Relaxed structures from a DFT study of HNEt2 adsorbed on bare Ru(0001)

They can include metastable forms and reference structures, such as a clean host or a free molecule. Learned potentials proposed many of the starting structures, and made any amorphous part.

A slab (C4H11NRu64), relaxed in r2SCAN+rVV10 with the first 32 atoms held:
80
Lattice="10.788 0 0 -5.394 9.3427 0 0 0 27" pbc="T T F"
Ru 0 1.557 5
Ru 2.697 1.557 5
Ru 5.394 1.557 5
Ru 8.091 1.557 5
Ru -1.349 3.893 5
Ru 1.349 3.893 5
Ru 4.045 3.893 5
Ru 6.743 3.893 5
Ru -2.697 6.229 5
Ru 0 6.229 5
Ru 2.697 6.229 5
Ru 5.394 6.229 5
Ru -4.045 8.564 5
Ru -1.349 8.564 5
Ru 1.349 8.564 5
Ru 4.045 8.564 5
Ru 1.349 0.779 7.126
Ru 4.045 0.779 7.126
Ru 6.743 0.779 7.126
Ru 9.44 0.779 7.126
Ru 0 3.114 7.126
Ru 2.697 3.114 7.126
Ru 5.394 3.114 7.126
Ru 8.091 3.114 7.126
Ru -1.349 5.45 7.126
Ru 1.349 5.45 7.126
Ru 4.045 5.45 7.126
Ru 6.743 5.45 7.126
Ru -2.697 7.786 7.126
Ru 0 7.786 7.126
Ru 2.697 7.786 7.126
Ru 5.394 7.786 7.126
Ru 0.012 1.55 9.249
Ru 5.404 1.551 9.248
Ru 1.358 3.886 9.239
Ru 4.054 3.887 9.246
Ru 6.755 3.889 9.243
Ru 0.01 6.224 9.246
Ru 2.704 6.224 9.246
Ru 5.404 6.226 9.248
Ru -4.04 8.562 9.247
Ru -1.34 8.559 9.24
Ru 1.357 8.559 9.245
Ru 4.057 8.557 9.244
Ru 2.701 1.551 9.251
Ru 8.099 1.552 9.251
Ru -1.338 3.889 9.251
Ru -2.687 6.224 9.251
Ru 4.083 0.785 11.284
Ru 6.74 0.771 11.298
Ru 9.422 0.774 11.296
Ru -0.003 3.133 11.29
Ru 2.724 3.136 11.287
Ru 5.396 3.109 11.295
Ru 8.096 3.118 11.294
Ru -1.34 5.447 11.3
Ru 1.352 5.442 11.299
Ru 6.748 5.447 11.295
Ru 4.049 5.45 11.298
Ru -2.682 7.766 11.29
Ru 0.004 7.787 11.299
Ru 2.7 7.779 11.295
Ru 5.384 7.753 11.289
Ru 1.353 0.774 11.368
H 9.597 0.538 13.586
N 1.511 0.839 13.6
H 2.389 1.362 13.619
H 0.384 2.587 13.734
H -2.828 8.39 13.654
H -4.512 8.256 14.14
C -3.618 8.875 14.248
C 0.513 1.669 14.326
C 9.973 0.979 14.526
H 9.227 1.697 14.866
H 10.028 0.164 15.249
H 0.929 1.976 15.292
C -3.163 8.972 15.694
H 3.107 0.277 15.783
H -2.881 7.98 16.048
H 1.45 0.011 16.353

A slab (C4H11NRu64), relaxed in r2SCAN+rVV10 with the first 32 atoms held:
80
Lattice="10.788 0 0 -5.394 9.3427 0 0 0 27" pbc="T T F"
Ru 0 1.557 5
Ru 2.697 1.557 5
Ru 5.394 1.557 5
Ru 8.091 1.557 5
Ru -1.349 3.893 5
Ru 1.349 3.893 5
Ru 4.045 3.893 5
Ru 6.743 3.893 5
Ru -2.697 6.229 5
Ru 0 6.229 5
Ru 2.697 6.229 5
Ru 5.394 6.229 5
Ru -4.045 8.564 5
Ru -1.349 8.564 5
Ru 1.349 8.564 5
Ru 4.045 8.564 5
Ru 1.349 0.779 7.126
Ru 4.045 0.779 7.126
Ru 6.743 0.779 7.126
Ru 9.44 0.779 7.126
Ru 0 3.114 7.126
Ru 2.697 3.114 7.126
Ru 5.394 3.114 7.126
Ru 8.091 3.114 7.126
Ru -1.349 5.45 7.126
Ru 1.349 5.45 7.126
Ru 4.045 5.45 7.126
Ru 6.743 5.45 7.126
Ru -2.697 7.786 7.126
Ru 0 7.786 7.126
Ru 2.697 7.786 7.126
Ru 5.394 7.786 7.126
Ru 2.703 1.55 9.249
Ru 8.102 1.546 9.247
Ru 0.005 1.55 9.249
Ru 5.403 1.551 9.246
Ru -1.337 3.888 9.24
Ru 1.355 3.888 9.249
Ru 4.057 3.888 9.243
Ru -2.688 6.223 9.244
Ru 0.006 6.222 9.245
Ru 2.706 6.226 9.248
Ru -4.036 8.56 9.242
Ru -1.341 8.558 9.247
Ru 1.359 8.559 9.242
Ru 4.053 8.563 9.25
Ru 6.751 3.891 9.254
Ru 5.404 6.221 9.252
Ru 1.38 0.787 11.29
Ru 4.048 0.773 11.299
Ru 6.715 0.766 11.284
Ru 0.035 3.135 11.286
Ru 2.697 3.109 11.296
Ru 5.395 3.113 11.293
Ru 8.084 3.125 11.291
Ru -1.343 5.449 11.298
Ru 1.349 5.447 11.299
Ru 4.048 5.441 11.294
Ru 6.749 5.453 11.297
Ru -2.69 7.783 11.297
Ru 0.005 7.784 11.295
Ru 2.687 7.765 11.292
Ru 5.413 7.765 11.294
Ru 9.434 0.778 11.37
H 8.595 2.837 13.423
N 9.396 0.894 13.611
H 5.493 7.916 13.577
H -0.42 1.155 13.781
H 2.985 8.402 13.76
C 8.55 1.992 14.139
H 7.517 1.636 14.153
C 3.738 8.96 14.335
C 4.992 8.145 14.532
H 4.756 7.189 15
H 5.722 8.673 15.151
H 3.29 9.187 15.307
H -0.766 2.93 15.405
C 9.012 2.519 15.485
H 8.35 3.323 15.811
H 9.01 1.748 16.257

A slab (C4H11NRu64), relaxed in r2SCAN+rVV10 with the first 32 atoms held:
80
Lattice="10.788 0 0 -5.394 9.3427 0 0 0 27" pbc="T T F"
Ru 0 1.557 5
Ru 2.697 1.557 5
Ru 5.394 1.557 5
Ru 8.091 1.557 5
Ru -1.349 3.893 5
Ru 1.349 3.893 5
Ru 4.045 3.893 5
Ru 6.743 3.893 5
Ru -2.697 6.229 5
Ru 0 6.229 5
Ru 2.697 6.229 5
Ru 5.394 6.229 5
Ru -4.045 8.564 5
Ru -1.349 8.564 5
Ru 1.349 8.564 5
Ru 4.045 8.564 5
Ru 1.349 0.779 7.126
Ru 4.045 0.779 7.126
Ru 6.743 0.779 7.126
Ru 9.44 0.779 7.126
Ru 0 3.114 7.126
Ru 2.697 3.114 7.126
Ru 5.394 3.114 7.126
Ru 8.091 3.114 7.126
Ru -1.349 5.45 7.126
Ru 1.349 5.45 7.126
Ru 4.045 5.45 7.126
Ru 6.743 5.45 7.126
Ru -2.697 7.786 7.126
Ru 0 7.786 7.126
Ru 2.697 7.786 7.126
Ru 5.394 7.786 7.126
Ru 2.704 1.553 9.244
Ru 5.407 1.554 9.248
Ru 8.097 1.551 9.247
Ru -1.34 3.891 9.247
Ru 4.054 3.888 9.243
Ru -2.688 6.219 9.248
Ru 0.007 6.227 9.246
Ru 2.707 6.223 9.247
Ru 5.403 6.224 9.242
Ru -4.038 8.561 9.243
Ru -1.335 8.557 9.248
Ru 1.354 8.559 9.246
Ru 0.013 1.55 9.252
Ru 1.359 3.887 9.25
Ru 6.749 3.889 9.252
Ru 4.055 8.558 9.25
Ru 1.33 0.79 11.29
Ru 4.056 0.786 11.311
Ru 6.757 0.777 11.296
Ru 9.447 0.776 11.299
Ru 0.006 3.11 11.299
Ru 2.692 3.121 11.295
Ru 5.407 3.125 11.294
Ru 8.094 3.113 11.298
Ru -1.339 5.439 11.296
Ru 4.051 5.447 11.298
Ru 6.74 5.434 11.294
Ru 1.351 5.452 11.298
Ru -2.698 7.774 11.311
Ru 0.024 7.772 11.293
Ru 2.697 7.783 11.298
Ru 5.386 7.787 11.295
H 3.93 0.732 13.302
H -2.718 7.91 13.302
H 2.756 2.793 14.181
H 5.697 7.905 14.177
H 1.625 0.622 14.306
C 3.65 0.846 14.416
C -2.958 8.096 14.416
H 4.499 2.821 14.457
H 6.539 6.378 14.454
N 2.44 0.15 14.694
C 3.572 2.318 14.738
C -4.274 7.432 14.735
H 4.482 0.35 14.923
H -2.114 7.62 14.923
H 3.393 2.466 15.804
H 6.295 7.515 15.801

A slab (C4H11NRu64), relaxed in rev-vdW-DF2 with the first 32 atoms held:
80
Lattice="10.8452 0 0 -5.4226 9.3922 0 0 0 27.1431" pbc="T T F"
Ru 0 1.565 5.026
Ru 2.711 1.565 5.026
Ru 5.423 1.565 5.026
Ru 8.134 1.565 5.026
Ru -1.356 3.914 5.026
Ru 1.356 3.914 5.026
Ru 4.066 3.914 5.026
Ru 6.779 3.914 5.026
Ru -2.711 6.262 5.026
Ru 0 6.262 5.026
Ru 2.711 6.262 5.026
Ru 5.423 6.262 5.026
Ru -4.066 8.609 5.026
Ru -1.356 8.609 5.026
Ru 1.356 8.609 5.026
Ru 4.066 8.609 5.026
Ru 1.356 0.783 7.164
Ru 4.066 0.783 7.164
Ru 6.779 0.783 7.164
Ru 9.49 0.783 7.164
Ru 0 3.131 7.164
Ru 2.711 3.131 7.164
Ru 5.423 3.131 7.164
Ru 8.134 3.131 7.164
Ru -1.356 5.479 7.164
Ru 1.356 5.479 7.164
Ru 4.066 5.479 7.164
Ru 6.779 5.479 7.164
Ru -2.711 7.827 7.164
Ru 0 7.827 7.164
Ru 2.711 7.827 7.164
Ru 5.423 7.827 7.164
Ru 0.009 1.56 9.297
Ru 2.714 1.56 9.3
Ru 5.429 1.56 9.295
Ru 8.14 1.561 9.297
Ru -1.347 3.91 9.297
Ru 1.363 3.908 9.287
Ru 4.073 3.908 9.294
Ru 6.788 3.91 9.29
Ru -2.703 6.258 9.297
Ru 0.008 6.258 9.294
Ru 2.716 6.258 9.293
Ru 5.43 6.26 9.296
Ru -4.064 8.609 9.296
Ru -1.349 8.606 9.288
Ru 1.362 8.605 9.293
Ru 4.076 8.604 9.291
Ru 4.102 0.788 11.347
Ru 1.355 0.777 11.433
Ru 6.775 0.776 11.359
Ru 9.469 0.777 11.355
Ru 5.423 3.127 11.356
Ru 8.137 3.134 11.354
Ru -0.004 3.151 11.35
Ru 2.734 3.152 11.35
Ru -1.349 5.477 11.36
Ru 1.358 5.472 11.359
Ru 4.068 5.479 11.359
Ru 6.782 5.476 11.355
Ru -2.697 7.808 11.35
Ru 0.001 7.829 11.36
Ru 2.714 7.823 11.356
Ru 5.409 7.797 11.35
H 9.619 0.631 13.692
N 1.523 0.831 13.677
H 2.419 1.344 13.684
H -2.882 8.397 13.699
H 0.422 2.605 13.821
H -4.567 8.301 14.229
C -3.65 8.905 14.318
C 0.544 1.681 14.418
C 10.046 1.019 14.641
H 9.331 1.754 15.037
H 10.097 0.17 15.339
H 0.985 1.985 15.385
H 3.173 0.215 15.827
C -3.154 8.983 15.756
H -2.891 7.973 16.101
H -3.91 9.387 16.444

A slab (C4H11NRu64), relaxed in vdW-DF2 with the first 32 atoms held:
80
Lattice="11.1785 0 0 -5.5893 9.6809 0 0 0 27.9774" pbc="T T F"
Ru 0 1.613 5.181
Ru 2.795 1.613 5.181
Ru 5.589 1.613 5.181
Ru 8.384 1.613 5.181
Ru -1.398 4.034 5.181
Ru 1.398 4.034 5.181
Ru 4.191 4.034 5.181
Ru 6.987 4.034 5.181
Ru -2.795 6.455 5.181
Ru 0 6.455 5.181
Ru 2.795 6.455 5.181
Ru 5.589 6.455 5.181
Ru -4.191 8.874 5.181
Ru -1.398 8.874 5.181
Ru 1.398 8.874 5.181
Ru 4.191 8.874 5.181
Ru 1.398 0.807 7.384
Ru 4.191 0.807 7.384
Ru 6.987 0.807 7.384
Ru 9.782 0.807 7.384
Ru 0 3.227 7.384
Ru 2.795 3.227 7.384
Ru 5.589 3.227 7.384
Ru 8.384 3.227 7.384
Ru -1.398 5.647 7.384
Ru 1.398 5.647 7.384
Ru 4.191 5.647 7.384
Ru 6.987 5.647 7.384
Ru -2.795 8.068 7.384
Ru 0 8.068 7.384
Ru 2.795 8.068 7.384
Ru 5.589 8.068 7.384
Ru 0.012 1.606 9.588
Ru 2.793 1.607 9.591
Ru 5.595 1.609 9.58
Ru 8.39 1.61 9.582
Ru -1.39 4.031 9.581
Ru 1.404 4.028 9.571
Ru 4.198 4.029 9.58
Ru 6.995 4.031 9.574
Ru -2.788 6.451 9.581
Ru 0.008 6.451 9.578
Ru 2.799 6.451 9.578
Ru 5.596 6.452 9.581
Ru -4.19 8.878 9.587
Ru -1.392 8.872 9.572
Ru 1.403 8.87 9.578
Ru 4.201 8.87 9.575
Ru 4.23 0.812 11.693
Ru 6.985 0.8 11.705
Ru 9.758 0.801 11.697
Ru 5.589 3.223 11.702
Ru 8.388 3.229 11.7
Ru -0.007 3.252 11.693
Ru 2.819 3.253 11.696
Ru -1.39 5.647 11.706
Ru 1.399 5.639 11.705
Ru 4.192 5.648 11.705
Ru 6.99 5.646 11.702
Ru -2.777 8.044 11.692
Ru 5.573 8.038 11.697
Ru -0.001 8.07 11.705
Ru 2.8 8.066 11.703
Ru 1.392 0.801 11.809
N 1.589 0.872 14.188
H 2.479 1.375 14.166
H -3.008 8.705 14.226
H 9.986 0.743 14.31
H 0.503 2.664 14.356
H -4.652 8.647 14.836
C -3.73 9.23 14.859
C 0.629 1.759 14.956
C 10.449 1.114 15.232
H 9.777 1.861 15.658
H 10.517 0.279 15.932
H 1.098 2.061 15.899
H 3.333 0.264 16.298
C -3.163 9.335 16.284
H -2.9 8.336 16.638
H 1.711 0.081 16.99
